Relaxed structures: amorphous Si90B10 oxynitride with 25% N

A learned potential made each cell by melting and quenching, and DFT then relaxed it at 0 K.

A cell of the glass, with its volume free (B4N16O48Si33), relaxed in r2SCAN+rVV10:
101
Lattice="11.3493 0 0 0 11.3493 0 0 0 11.3493" pbc="T T T"
Si 2.898 5.718 0.013
N 6.877 6.996 0.213
O 11.233 6.864 0.581
N 2.501 7.361 0.65
O 9.904 10.508 0.596
O 0.885 0.44 0.745
Si 1.006 2.091 0.661
Si 0.986 8.03 0.662
Si 0.131 10.394 0.727
N 9.843 4.381 0.846
O 2.596 2.517 0.89
Si 5.55 6.202 0.872
O 5.887 4.562 0.961
Si 7.93 7.959 1.104
Si 10.173 5.982 1.465
N 2.677 5.142 1.678
O 0.66 9.231 1.745
O 9.043 7.06 1.853
O 7.052 8.963 2.02
N 0.596 2.976 2.097
Si 2.277 3.557 2.176
Si 3.116 6.748 2.217
O 4.769 6.854 2.157
Si 10.493 3.791 2.387
O 10.777 5.348 2.867
B 6.526 8.605 3.237
O 7.236 1.322 3.292
O 9.436 2.996 3.319
O 2.543 7.502 3.508
O 2.901 3.355 3.646
O 7.187 7.547 3.882
O 5.647 9.356 3.92
O 9.655 0.489 4.039
Si 8.651 1.766 4
O 5.081 2.261 4.51
B 8.26 8.126 4.512
Si 6.377 1.365 4.71
O 9.377 7.354 4.689
O 10.813 9.565 4.791
N 8.154 9.565 4.858
Si 3.794 3.096 4.977
Si 9.538 10.545 5.021
Si 2.198 7.68 5.103
O 0.636 7.304 5.312
Si 10.602 8.087 5.442
Si 6.429 9.77 5.356
O 6.005 11.345 5.433
N 7.793 1.988 5.528
O 4.39 4.448 5.655
O 2.502 9.149 5.736
O 3.016 6.584 5.897
O 2.863 2.237 6.005
O 9.776 11.188 6.504
Si 3.973 5.606 6.729
N 6.213 8.889 6.671
O 9.565 3.316 6.821
O 10.045 8.313 6.972
Si 8.212 2.465 7.078
Si 2.74 9.661 7.277
O 2.91 11.272 7.332
Si 3.212 1.507 7.425
O 10.13 5.827 7.433
O 5.108 6.489 7.449
O 4.803 1.779 7.616
O 3.084 4.843 7.84
Si 5.347 8.117 7.779
Si 10.183 4.31 7.943
Si 10.103 0.261 7.985
O 3.842 8.78 8.027
N 7.108 3.279 8.082
Si 9.767 7.223 8.145
O 1.362 9.371 8.122
O 0.026 1.219 8.165
O 0.336 3.851 8.237
O 8.744 1.213 8.339
N 2.395 2.333 8.744
Si 5.713 2.386 8.826
O 8.353 7.131 8.903
Si 0.72 2.448 8.975
O 10.421 10.346 8.968
Si 3.099 3.885 9.13
B 7.762 4.067 9.129
Si 0.175 9.173 9.134
O 10.919 7.687 9.219
N 9.243 4.105 9.347
O 6.029 8.187 9.284
N 4.671 3.503 9.64
N 6.329 1.372 9.931
Si 7.906 1.142 10.038
O 7 4.709 10.04
Si 7.353 7.768 10.061
O 2.22 4.725 10.271
O 8.289 10.968 10.28
N 0.121 2.615 10.605
Si 5.508 4.499 10.678
Si 9.843 3.376 10.802
O 0.679 9.309 10.77
N 4.502 5.92 10.871
O 8.848 2.085 10.988
N 8.466 8.74 11.029
B 8.89 10.08 11.069

A cell of the glass, with its volume free (B3N15O46Si32), relaxed in r2SCAN+rVV10:
96
Lattice="10.8042 0 0 0 10.8042 0 0 0 10.8042" pbc="T T T"
B 0.569 3.295 0.023
Si 1.639 8.508 0.111
Si 9.083 1.521 0.177
O 6.738 7.081 0.186
N 0.07 9.325 0.169
Si 5.178 7.682 0.341
O 3.317 0.554 0.416
N 7.651 2.36 0.474
N 3.306 4.647 0.637
O 4.976 9.262 0.805
O 1.336 2.653 0.893
O 9.691 0.711 1.442
Si 3.705 10.138 1.442
O 4.613 6.76 1.522
N 6.096 4.296 1.553
N 2.414 8.972 1.573
Si 9.997 9.887 1.577
Si 2.469 3.576 1.662
Si 4.713 5.137 1.716
O 8.571 9.079 1.746
Si 7.401 3.387 1.891
O 8.868 4.219 2.073
O 3.454 2.549 2.364
O 1.607 4.501 2.661
O 0.915 7.132 2.688
O 9.122 6.707 2.799
Si 1.457 8.665 2.938
N 3.734 0.207 2.967
Si 8.31 8.078 3.008
N 0.061 9.63 3.025
B 3.616 1.597 3.31
O 7.479 2.525 3.329
O 4.173 5.018 3.274
O 6.819 7.584 3.324
Si 9.071 5.204 3.357
Si 1.174 5.779 3.534
O 4.672 8.806 3.599
N 10.569 5.021 4.249
Si 3.655 9.876 4.231
O 2.25 9.088 4.287
O 7.864 4.889 4.4
Si 5.765 8.009 4.446
O 8.726 8.869 4.36
O 2.296 6.344 4.546
O 3.65 1.959 4.647
Si 10.114 9.641 4.59
Si 7.34 3.371 4.719
Si 3.792 5.718 4.671
B 0.123 3.79 4.815
O 9.914 0.351 5.099
O 5.809 3.319 5.105
O 4.966 6.764 5.099
N 0.515 2.672 5.302
Si 4.314 3.058 5.623
O 6.339 9.053 5.586
O 0.11 8.784 5.734
O 4.061 10.329 5.711
N 3.515 4.547 5.844
O 8.218 2.921 6.014
Si 0.089 1.245 6.062
O 1.259 0.181 6.553
Si 5.336 9.857 6.606
Si 0.964 9.409 6.97
N 4.404 2.898 7.345
O 5.77 0.442 7.374
O 10.006 1.623 7.39
O 2.254 8.467 7.372
Si 8.886 2.782 7.471
Si 3.917 4.581 7.516
O 5.082 5.709 7.582
N 4.885 8.637 7.682
O 9.646 4.146 8.05
Si 4.855 1.538 8.222
O 10.741 9.509 8.249
Si 5.484 7.112 8.273
O 7.082 6.911 8.538
O 3.504 0.723 8.587
O 7.794 2.471 8.612
Si 3.423 8.474 8.588
O 2.867 5.013 8.691
O 5.492 2.088 9.614
Si 9.992 4.537 9.571
N 4.394 7.315 9.627
Si 10.655 10.38 9.602
O 1.05 0.723 9.657
O 6.704 4.566 9.693
N 2.552 9.352 9.735
Si 2.601 0.242 9.809
O 9.258 0.413 9.795
Si 6.839 2.943 9.869
Si 7.384 6.041 9.903
O 8.985 5.68 10.109
N 0.778 4.545 10.176
Si 2.332 5.391 10.209
O 10.042 2.9 10.472
O 1.763 6.931 10.469

A cell of the glass, with its volume free (B4N16O48Si33), relaxed in r2SCAN+rVV10:
101
Lattice="11.2614 0 0 0 11.2614 0 0 0 11.2614" pbc="T T T"
O 7.652 11.098 0.217
Si 11.233 5.041 0.279
N 0.954 9.179 0.348
Si 1.28 7.498 0.573
O 11.131 6.636 0.674
O 2.986 10.935 0.718
O 10.035 4.164 0.83
Si 4.617 11.076 0.753
O 9.657 9.742 0.901
O 1.298 4.454 0.994
O 4.142 5.528 0.977
O 6.746 7.76 1.042
O 5.494 1.196 1.066
O 7.617 4.493 1.118
Si 4.692 4.012 1.28
Si 6.796 0.245 1.518
O 3.383 3.097 1.589
Si 11.064 9.574 1.639
O 4.351 8.108 1.809
O 1.044 2.015 1.916
N 5.69 10.233 1.864
Si 8.941 4.434 2.034
Si 3.698 6.667 2.006
Si 1.874 3.412 2.08
N 2.077 7.141 2.051
Si 5.868 8.568 2.109
B 1.288 0.825 2.494
N 0.49 10.853 2.51
O 7.788 0.741 2.664
O 5.558 3.854 2.651
N 11.046 8.284 2.858
O 8.916 3.091 2.978
N 9.243 5.777 2.952
Si 10.459 6.714 3.297
O 4.16 6.046 3.404
O 2.277 0.642 3.492
Si 1.345 7.747 3.481
O 1.761 4.011 3.613
O 6.311 8.078 3.617
Si 8.072 1.941 3.707
B 5.726 3.426 3.93
Si 1.388 10.586 3.969
O 6.649 2.476 4.245
N 0.59 6.384 4.312
N 2.11 9.04 4.331
B 5.552 7.874 4.732
Si 1.521 5.011 4.905
Si 4.423 5.555 4.909
O 8.8 1.321 5.013
N 5 3.946 5.075
O 4.732 8.897 5.152
O 0.47 11.005 5.199
O 5.487 6.675 5.425
O 2.904 5.699 5.478
Si 3.232 9.146 5.641
O 3.135 10.736 6.083
O 1.1 4.159 6.265
Si 8.698 0.964 6.585
Si 4.999 3.065 6.594
N 5.198 1.31 6.669
Si 0.306 11.171 6.768
O 2.865 8.31 6.989
N 9.98 0.039 7.118
O 3.505 3.389 7.144
Si 3.934 0.313 7.191
N 7.629 10.933 7.194
O 1.015 1.225 7.342
O 8.392 2.346 7.42
O 6.131 3.643 7.613
Si 2.075 3.966 7.607
O 0.93 9.944 7.597
N 9.529 8.571 7.745
Si 6.248 0.382 7.775
Si 9.046 10.162 7.985
O 5.003 10.471 8.003
B 10.631 8.031 8.139
Si 1.871 8.794 8.196
O 2.225 5.416 8.315
O 3.209 0.918 8.473
Si 7.239 2.816 8.488
N 0.635 7.578 8.523
Si 1.696 1.385 8.808
O 1.608 3.004 8.878
O 6.543 1.41 8.992
Si 1.245 6.17 9.332
N 2.808 9.446 9.49
Si 4.581 9.475 9.517
O 9.263 10.602 9.554
N 5.418 8.132 9.736
O 7.744 3.654 9.753
O 0.126 5.14 9.915
O 1.277 0.418 10.076
O 6.991 6.048 10.366
O 8.047 8.563 10.373
O 4.942 10.734 10.47
O 2.076 6.812 10.586
Si 6.705 7.635 10.637
Si 1.988 10.325 10.785
Si 6.98 4.537 10.904
Si 8.646 9.96 10.904
O 5.542 3.789 11.178

A cell of the glass, with its volume free (B3N15O46Si32), relaxed in r2SCAN+rVV10:
96
Lattice="10.8255 0 0 0 10.8255 0 0 0 10.8255" pbc="T T T"
O 10.577 5.774 0.081
O 6.178 4.3 0.325
O 7.265 6.728 0.321
O 4.613 8.979 0.37
N 1.29 0.076 0.735
Si 10.028 4.399 0.671
O 5.236 1.907 1.028
N 2.814 4.548 0.971
O 6.594 10.545 0.959
Si 7.115 5.341 1.127
Si 0.913 9.344 1.213
O 8.572 4.69 1.274
Si 4.069 8.905 1.889
Si 5.744 0.677 1.984
N 0.175 3.886 2.002
N 2.342 8.623 2.103
Si 1.829 4.447 2.23
O 10.492 9.359 2.28
O 4.802 7.577 2.512
O 6.493 5.566 2.582
N 4.521 10.442 2.622
O 1.563 6.005 3.137
O 6.527 1.532 3.15
O 8.683 3.095 3.293
Si 10.207 3.496 3.459
Si 5.564 6.519 3.487
Si 2.017 7.655 3.461
O 2.702 1.315 3.766
Si 10.306 9.033 3.846
N 2.058 3.823 3.875
Si 3.745 0.099 4.066
Si 7.628 2.165 4.136
O 0.614 7.943 4.211
O 8.832 8.507 4.164
O 0.118 2.085 4.297
O 4.611 5.502 4.374
O 8.562 0.896 4.509
O 6.504 7.338 4.496
O 3.2 7.438 4.541
Si 1.856 2.34 4.614
O 10.466 4.671 4.582
Si 1.211 5.119 4.617
O 2.779 9.819 4.734
O 10.708 10.31 4.785
O 4.856 0.615 5.116
Si 10.015 0.862 5.126
Si 7.547 8.361 5.158
O 6.924 9.815 5.385
O 7.325 3.035 5.465
Si 3.632 6.18 5.519
N 1.981 5.651 5.992
O 1.883 2.314 6.238
Si 5.624 10.403 6.186
Si 3.02 9.363 6.327
O 10.441 6.774 6.593
O 8.037 7.774 6.578
O 10.003 1.235 6.668
O 2.04 8.118 6.709
N 4.598 9.259 6.741
O 8.441 5.167 6.84
Si 7.534 3.81 6.915
O 4.453 6.283 6.869
Si 1.17 6.829 7.053
N 2.134 10.578 7.161
O 6.261 0.659 7.28
Si 8.96 6.645 7.257
O 6.063 4.27 7.36
Si 2.405 1.38 7.506
O 3.936 1.77 7.721
B 9.281 1.613 7.759
N 8.401 2.752 7.984
Si 5.187 5.455 8.095
Si 5.274 1.205 8.441
B 2.086 10.375 8.563
O 6.342 6.48 8.679
N 1.036 6.818 8.75
O 9.527 1.036 9.009
N 8.983 7.028 8.985
N 1.808 0.923 9.125
N 4.092 4.88 9.18
O 2.498 9.27 9.235
O 5.752 2.48 9.285
O 5.128 0.012 9.529
Si 7.355 7.291 9.62
Si 8.819 2.384 9.654
O 6.92 8.853 9.749
Si 1.929 7.871 9.788
Si 10.503 7.004 9.85
O 9.977 3.319 10.293
B 1.51 0.672 10.437
Si 3.336 5.375 10.494
Si 5.847 9.787 10.519
O 3.03 6.984 10.567
N 0.522 8.267 10.731
O 7.716 2.2 10.814
Si 6.155 2.727 10.806
